Relaxed crystal structures

Al2(CN2)3 (R-3c), relaxed in HSE06:
{"group": "R-3c", "cell": {"a": 5.451, "c": 27.402}, "sites": [["Al", "12c", 0, 0, 0.1651], ["C", "18e", 0.3119, 0, 0.25], ["N", "36f", 0.0007, 0.3897, 0.5401]]}

Sr4(CN2)N2 (Pnma), relaxed in HSE06:
{"group": "Pnma", "cell": {"a": 12.157, "b": 3.796, "c": 14.77}, "sites": [["Sr", "4c", 0.1079, 0.25, 0.1743], ["Sr", "4c", 0.1485, 0.25, 0.7602], ["Sr", "4c", 0.3761, 0.25, 0.4617], ["Sr", "4c", 0.3837, 0.25, 0.8921], ["C", "4c", 0.3553, 0.25, 0.0892], ["N", "4c", 0.0072, 0.25, 0.8811], ["N", "4c", 0.225, 0.25, 0.3208], ["N", "4c", 0.2669, 0.25, 0.0487], ["N", "4c", 0.4445, 0.25, 0.1286]]}

Hf2(CN2)N2 (P-3m1), relaxed in HSE06:
{"group": "P-3m1", "cell": {"a": 3.521, "c": 8.023}, "sites": [["Hf", "2d", "1/3", "2/3", 0.3362], ["C", "1a", 0, 0, 0], ["N", "2c", 0, 0, 0.1522], ["N", "2d", "1/3", "2/3", 0.6058]]}

C4H6N10 (P21/c), relaxed in HSE06:
{"group": "P2_1/c", "cell": {"a": 5.275, "b": 18.538, "c": 14.984, "beta": 136.2}, "sites": [["C", "4e", -0.0118, 0.0475, 0.2789], ["C", "4e", -0.0593, 0.1156, 0.1434], ["C", "4e", 0.0122, 0.9953, 0.1508], ["C", "4e", -0.0226, 0.0965, 0.4255], ["N", "4e", -0.0495, 0.1135, 0.2355], ["N", "4e", -0.0284, 0.0586, 0.098], ["N", "4e", 0.021, 0.9868, 0.2419], ["N", "4e", -0.1062, 0.1805, 0.0941], ["N", "4e", 0.0462, 0.9363, 0.1096], ["N", "4e", -0.0048, 0.0407, 0.372], ["N", "4e", -0.0393, 0.1661, 0.3996], ["N", "4e", -0.051, 0.2051, 0.4714], ["N", "4e", -0.0417, 0.1602, 0.5384], ["N", "4e", -0.0245, 0.092, 0.5133], ["H", "4e", -0.1013, 0.225, 0.1333], ["H", "4e", -0.0849, 0.1878, 0.0333], ["H", "4e", 0.0906, 0.8894, 0.1525], ["H", "4e", 0.05, 0.9388, 0.0426], ["H", "4e", 0.0114, 0.99, 0.4035], ["H", "4e", -0.0473, 0.1841, 0.3335]]}
